Relaxed crystal structures

SrCuO2 (Cmcm), relaxed in r2SCANh:
{"group": "Cmcm", "cell": {"a": 3.575, "b": 16.272, "c": 3.895}, "sites": [["Sr", "4c", 0, 0.3314, 0.25], ["Cu", "4c", 0, 0.0614, 0.25], ["O", "4c", 0, 0.1788, 0.25], ["O", "4c", 0, 0.9446, 0.25]]}

Sr2CuO3 (Immm), relaxed in r2SCAN+U:
{"group": "Immm", "cell": {"a": 3.503, "b": 3.915, "c": 12.688}, "sites": [["Sr", "4i", 0, 0, 0.3525], ["Cu", "2a", 0, 0, 0], ["O", "4i", 0, 0, 0.155], ["O", "2d", 0, 0.5, 0]]}

YCuO3 (Pnma), relaxed in r2SCAN+U:
{"group": "Pnma", "cell": {"a": 5.543, "b": 7.465, "c": 5.212}, "sites": [["Y", "4c", 0.0735, 0.25, 0.4811], ["Cu", "4a", 0, 0, 0], ["O", "4c", 0.4685, 0.25, 0.6023], ["O", "8d", 0.1982, 0.5521, 0.6935]]}

LuCuO3 (Pnma), relaxed in r2SCAN+U:
{"group": "Pnma", "cell": {"a": 5.513, "b": 7.392, "c": 5.135}, "sites": [["Lu", "4c", 0.0784, 0.25, 0.4776], ["Cu", "4a", 0, 0, 0], ["O", "4c", 0.461, 0.25, 0.6155], ["O", "8d", 0.1946, 0.5575, 0.6889]]}

CuScO3 (Pnma), relaxed in r2SCAN+U:
{"group": "Pnma", "cell": {"a": 5.345, "b": 7.346, "c": 4.991}, "sites": [["Cu", "4a", 0, 0, 0], ["Sc", "4c", 0.0789, 0.25, 0.4708], ["O", "4c", 0.444, 0.25, 0.6373], ["O", "8d", 0.1926, 0.5694, 0.687]]}

LuCuO3 (Pbcm), relaxed in r2SCAN+U:
{"group": "Pbcm", "cell": {"a": 3.665, "b": 12.065, "c": 5.231}, "sites": [["Lu", "4d", 0.2439, 0.0811, 0.25], ["Cu", "4d", 0.4193, 0.8266, 0.25], ["O", "4c", 0.3301, 0.25, 0], ["O", "8e", 0.2446, 0.58, 0.5088]]}

LuCuO3 (Ama2), relaxed in r2SCAN+U:
{"group": "Ama2", "cell": {"a": 5.233, "b": 12.094, "c": 3.659}, "sites": [["Lu", "4b", 0.25, 0.8308, 0.244], ["Cu", "4b", 0.25, 0.0765, 0.5735], ["O", "4a", 0, 0, 0.3233], ["O", "8c", 0.491, 0.17, 0.7469]]}
